Relaxed crystal structures

HoIr3B2 (P6/mmm), relaxed in r2SCAN:
{"group": "P6/mmm", "cell": {"a": 5.429, "c": 3.12}, "sites": [["Ho", "1a", 0, 0, 0], ["Ir", "3g", 0.5, 0, 0.5], ["B", "2c", "1/3", "2/3", 0]]}

HoCo3B2 (P6/mmm), relaxed in r2SCAN:
{"group": "P6/mmm", "cell": {"a": 5.005, "c": 2.929}, "sites": [["Ho", "1a", 0, 0, 0], ["Co", "3g", 0.5, 0, 0.5], ["B", "2c", "1/3", "2/3", 0]]}

HoCo2B2 (I4/mmm), relaxed in r2SCAN:
{"group": "I4/mmm", "cell": {"a": 3.523, "c": 9.266}, "sites": [["Ho", "2a", 0, 0, 0], ["Co", "4d", 0, 0.5, 0.25], ["B", "4e", 0, 0, 0.3483]]}

HoCo3B2 (P6/mmm), relaxed in PBEsol:
{"group": "P6/mmm", "cell": {"a": 4.932, "c": 2.97}, "sites": [["Ho", "1a", 0, 0, 0], ["Co", "3g", 0.5, 0, 0.5], ["B", "2c", "1/3", "2/3", 0]]}

HoRu3B2 (P6/mmm), relaxed in r2SCAN:
{"group": "P6/mmm", "cell": {"a": 5.464, "c": 3.009}, "sites": [["Ho", "1a", 0, 0, 0], ["Ru", "3g", 0.5, 0, 0.5], ["B", "2c", "1/3", "2/3", 0]]}

HoCo2NiB2 (Cmmm), relaxed in r2SCAN:
{"group": "Cmmm", "cell": {"a": 5.013, "b": 8.552, "c": 3}, "sites": [["Ho", "2a", 0, 0, 0], ["Ni", "2c", 0.5, 0, 0.5], ["Co", "4f", 0.25, 0.25, 0.5], ["B", "4i", 0, 0.3314, 0]]}

HoCo2CuB2 (Cmmm), relaxed in r2SCAN:
{"group": "Cmmm", "cell": {"a": 4.981, "b": 8.577, "c": 3.097}, "sites": [["Ho", "2a", 0, 0, 0], ["Cu", "2c", 0.5, 0, 0.5], ["Co", "4f", 0.25, 0.25, 0.5], ["B", "4i", 0, 0.3187, 0]]}

HoCoNi2B2 (Cmmm), relaxed in r2SCAN:
{"group": "Cmmm", "cell": {"a": 4.888, "b": 8.541, "c": 3.093}, "sites": [["Ho", "2a", 0, 0, 0], ["Co", "2c", 0.5, 0, 0.5], ["Ni", "4f", 0.25, 0.25, 0.5], ["B", "4i", 0, 0.3379, 0]]}

HoVB4 (P6/mmm), relaxed in PBEsol:
{"group": "P6/mmm", "cell": {"a": 3.066, "c": 6.908}, "sites": [["Ho", "1a", 0, 0, 0], ["V", "1b", 0, 0, 0.5], ["B", "4h", "1/3", "2/3", 0.284]]}

HoCoNiB2 (I-4m2), relaxed in PBEsol:
{"group": "I-4m2", "cell": {"a": 3.471, "c": 9.212}, "sites": [["Ho", "2a", 0, 0, 0], ["Co", "2c", 0, 0.5, 0.25], ["Ni", "2d", 0, 0.5, 0.75], ["B", "4e", 0, 0, 0.3657]]}

HoNi2RuB2 (Cmmm), relaxed in PBEsol:
{"group": "Cmmm", "cell": {"a": 4.89, "b": 9.054, "c": 3.076}, "sites": [["Ho", "2a", 0, 0, 0], ["Ru", "2c", 0.5, 0, 0.5], ["Ni", "4f", 0.25, 0.25, 0.5], ["B", "4i", 0, 0.3255, 0]]}
